Relaxed surfaces of FeBe2Si (F-43m)

Miller indices refer to the conventional cell with roughly a = 5.3 Å. A slab's termination, or an adsorbate's site, needn't be the most stable one. Unless it was free, the lattice is the bulk crystal's, which may come from another functional.

A (111) slab (16 Be, 8 Fe and 8 Si atoms, net moment 0.1 μB), relaxed in r2SCAN with the first 10 atoms held:
32
Lattice="3.7893 0 0 0 6.5633 0 0 0 26.4665" pbc="T T F"
Fe 1.895 1.094 11.699
Fe 0 4.376 11.699
Si 0 2.188 12.468
Si 1.895 5.469 12.468
Be 0 0 13.233
Be 1.895 3.282 13.233
Be 1.895 1.094 14.003
Be 0 4.376 14.003
Fe 0 2.188 14.78
Fe 1.895 5.469 14.78
Be 0 5.102 7.318
Be 1.895 6.314 7.566
Be 0 2.855 7.939
Fe 1.895 4.209 8.321
Fe 0 0.361 8.727
Si 1.895 1.791 8.681
Si 0 4.666 9.529
Be 1.895 6.05 9.879
Be 0 2.109 10.232
Be 1.895 3.52 10.657
Be 0 6.529 11.02
Si 1.895 3.318 15.51
Si 0 6.495 15.662
Be 1.895 1.176 16.193
Be 0 4.237 16.462
Be 1.895 5.443 16.917
Be 0 1.77 17.433
Fe 1.895 3.084 17.816
Fe 0 6.022 18.077
Si 1.895 0.822 18.502
Si 0 3.833 18.792
Be 1.895 5.136 19.033

A (111) slab (8 Be, 4 Fe and 4 Si atoms, net moment 1.5 μB), relaxed in r2SCAN with the first 6 atoms held:
16
Lattice="3.7893 0 0 -1.8947 3.2817 0 0 0 25.6967" pbc="T T F"
Fe 0 2.188 10.929
Si 0 0 11.698
Be 1.895 1.094 12.463
Be 0 2.188 13.233
Fe 0 0 14.01
Si 1.895 1.094 14.779
Be 0 0 7.343
Si 0 2.188 7.908
Fe 1.895 1.094 8.268
Be 0 0 9.445
Be 1.895 1.094 10.381
Be 0 2.188 15.488
Be 0 0 16.162
Fe 1.895 1.094 17.304
Si 0 2.188 17.828
Be 0 0 18.233

A (331) slab (40 Be, 20 Fe and 20 Si atoms, net moment 2.3 μB), relaxed in r2SCAN with the first 30 atoms held:
80
Lattice="7.5787 0 0 1.8947 8.2402 0 0 0 26.4126" pbc="T T F"
Si 1.895 2.157 11.062
Si 5.684 2.157 11.062
Fe 3.789 0.855 11.369
Fe 7.579 0.855 11.369
Be 3.789 7.788 11.672
Be 7.579 7.788 11.672
Be 1.895 6.486 11.979
Be 5.684 6.486 11.979
Si 3.789 5.188 12.289
Si 7.579 5.188 12.289
Fe 1.895 3.886 12.597
Fe 5.684 3.886 12.597
Be 3.789 2.579 12.899
Be 7.579 2.579 12.899
Be 1.895 1.277 13.206
Be 5.684 1.277 13.206
Si 1.895 8.219 13.516
Si 5.684 8.219 13.516
Fe 3.789 6.917 13.824
Fe 7.579 6.917 13.824
Be 1.895 5.61 14.126
Be 5.684 5.61 14.126
Be 3.789 4.308 14.434
Be 7.579 4.308 14.434
Si 1.895 3.009 14.744
Si 5.684 3.009 14.744
Fe 3.789 1.708 15.051
Fe 7.579 1.708 15.051
Be 1.895 0.401 15.354
Be 5.684 0.401 15.354
Be 7.812 2.383 7.348
Be 4.088 7.335 7.34
Si 5.861 1.264 7.484
Si 2.213 1.41 7.538
Fe 0.311 0.021 7.821
Si 7.839 4.691 7.808
Fe 4.004 0.038 8.062
Be 7.839 7.02 8.13
Be 5.925 5.718 8.246
Be 2.16 5.776 8.25
Si 4.038 4.298 8.672
Fe 6.221 3.306 8.809
Fe 1.843 3.37 8.926
Be 4.024 2.046 9.015
Fe 4.078 6.47 9.287
Be 7.84 1.668 9.357
Be 2.172 0.434 9.611
Be 5.866 0.525 9.585
Si 1.989 7.325 9.913
Si 6.151 7.176 9.96
Fe 7.927 5.554 10.077
Be 2.499 5.061 10.354
Be 5.635 4.86 10.466
Be 7.581 3.425 10.762
Be 3.793 3.373 10.866
Be 5.704 7.44 15.681
Si 3.497 6.141 15.953
Si 7.936 6.152 15.985
Fe 5.728 5.296 16.379
Be 1.975 8.125 16.402
Be 4.15 3.479 16.512
Be 7.331 3.557 16.485
Fe 1.95 4.381 16.586
Be 6.571 1.595 16.989
Be 1.383 1.751 16.952
Si 3.949 1.032 17.148
Fe 4.05 7.608 17.672
Fe 7.503 7.74 17.687
Be 1.923 6.421 17.837
Be 3.838 5.134 18.02
Be 7.612 5.155 18.038
Si 5.719 3.767 18.316
Be 5.757 6.321 18.412
Fe 3.467 2.788 18.567
Fe 7.868 2.754 18.631
Si 7.577 0.347 18.686
Be 5.559 1.535 18.885
Be 2.013 1.174 19.019
Si 1.908 4.41 19.044
Be 3.893 0.158 19.131

A (211) slab (40 Be, 20 Fe and 20 Si atoms), relaxed in r2SCAN with the first 32 atoms held:
80
Lattice="3.7893 0 0 0 18.4897 0 0 0 23.985" pbc="T T F"
Fe 1.895 0.004 10.352
Be 1.895 2.308 10.352
Be 1.895 4.62 10.352
Si 1.895 6.936 10.352
Fe 1.895 9.248 10.352
Be 1.895 11.553 10.352
Be 1.895 13.865 10.352
Si 1.895 16.181 10.352
Be 0 1.538 11.446
Si 0 3.854 11.446
Fe 0 6.167 11.446
Be 0 8.471 11.446
Be 0 10.783 11.446
Si 0 13.099 11.446
Fe 0 15.412 11.446
Be 0 17.716 11.446
Si 1.895 0.773 12.539
Fe 1.895 3.085 12.539
Be 1.895 5.39 12.539
Be 1.895 7.701 12.539
Si 1.895 10.017 12.539
Fe 1.895 12.33 12.539
Be 1.895 14.635 12.539
Be 1.895 16.946 12.539
Fe 0 0.004 13.633
Be 0 2.308 13.633
Be 0 4.62 13.633
Si 0 6.936 13.633
Fe 0 9.248 13.633
Be 0 11.553 13.633
Be 0 13.865 13.633
Si 0 16.181 13.633
Be 0 2.104 7.323
Be 0 4.605 7.348
Si 0 6.788 7.303
Be 0 11.349 7.323
Be 0 13.85 7.348
Si 0 16.032 7.303
Fe 0 9.064 7.515
Fe 0 18.309 7.515
Be 1.895 0.983 7.699
Be 1.895 10.228 7.699
Si 1.895 3.333 7.782
Si 1.895 12.578 7.782
Be 1.895 7.871 8.107
Be 1.895 17.116 8.107
Fe 1.895 5.536 8.19
Fe 1.895 14.781 8.19
Fe 0 3.46 9.225
Fe 0 12.705 9.225
Si 0 1.102 9.333
Si 0 10.347 9.333
Be 0 5.665 9.355
Be 0 7.938 9.437
Be 0 14.909 9.355
Be 0 17.183 9.437
Be 1.895 1.394 14.586
Si 1.895 3.731 14.639
Be 1.895 8.193 14.618
Be 1.895 10.639 14.586
Si 1.895 12.976 14.639
Be 1.895 17.437 14.618
Fe 1.895 5.957 14.727
Fe 1.895 15.202 14.727
Fe 0 3.839 15.801
Fe 0 13.084 15.801
Be 0 8.186 15.886
Be 0 17.431 15.886
Si 0 1.51 16.077
Si 0 10.755 16.077
Fe 1.895 0.229 16.39
Be 0 5.915 16.407
Fe 1.895 9.474 16.39
Be 0 15.16 16.407
Be 1.895 2.62 16.641
Be 1.895 11.865 16.641
Be 1.895 4.842 16.737
Be 1.895 14.087 16.737
Si 1.895 7.181 16.86
Si 1.895 16.426 16.86

A (311) slab (32 Be, 16 Fe and 16 Si atoms, net moment 5.4 μB), relaxed in r2SCAN with the first 22 atoms held:
64
Lattice="6.54 0 0 -2.1956 7.2537 0 0 0 27.0647" pbc="T T F"
Fe 2.176 2.638 11.513
Fe 1.078 6.265 11.513
Si -0.004 1.978 11.917
Si -1.102 5.605 11.917
Be 4.354 1.318 12.321
Be 3.256 4.945 12.321
Be 2.175 0.658 12.725
Be 1.077 4.285 12.725
Fe 0.003 0.001 13.128
Fe -1.094 3.628 13.128
Si 3.266 2.968 13.532
Si 2.168 6.595 13.532
Be 1.084 2.308 13.937
Be -0.014 5.934 13.937
Be 5.445 1.648 14.341
Be 4.347 5.275 14.341
Fe 3.273 0.991 14.744
Fe 2.176 4.618 14.744
Si 1.094 0.331 15.148
Si -0.004 3.958 15.148
Be 4.354 3.297 15.553
Be 3.256 6.924 15.553
Si 1.098 6.295 7.284
Be 0.165 2.13 7.788
Be 2.34 2.722 7.794
Be -1.039 5.564 7.775
Si 3.808 7.142 7.851
Be 3.964 1.17 8.047
Be 2.959 4.873 8.032
Fe 1.707 0.519 8.337
Fe 0.765 4.241 8.283
Si 4.944 3.462 8.555
Be 2.206 6.583 9.402
Be 1.179 2.355 9.639
Be 0.087 5.987 9.631
Fe 5.578 1.366 9.681
Fe 4.342 5.654 9.715
Si 3.22 1.084 10.238
Si 2.168 4.486 10.215
Be -0.08 3.935 10.623
Be 1.028 0.337 10.672
Be 4.332 3.287 10.96
Be 3.254 6.952 11.264
Be 1.953 2.569 15.64
Be 1.429 6.393 16.33
Fe -0.614 5.592 16.552
Si 4.509 1.377 16.815
Si 3.452 5.101 16.808
Fe 0.248 2.019 16.887
Be 2.249 0.789 17.044
Be 1.111 4.169 17.154
Be -1.883 7.117 17.196
Fe 2.98 2.96 17.328
Be 5.194 3.597 17.475
Fe 2.875 6.95 18.242
Si 0.672 6.211 18.602
Be 4.637 5.482 18.767
Be 3.445 1.221 18.984
Be 5.685 1.808 18.977
Be 2.409 4.737 18.96
Fe 1.04 0.371 19.13
Si 1.574 2.577 19.075
Fe -0.1 4.098 19.139
Si 4.133 3.369 19.578
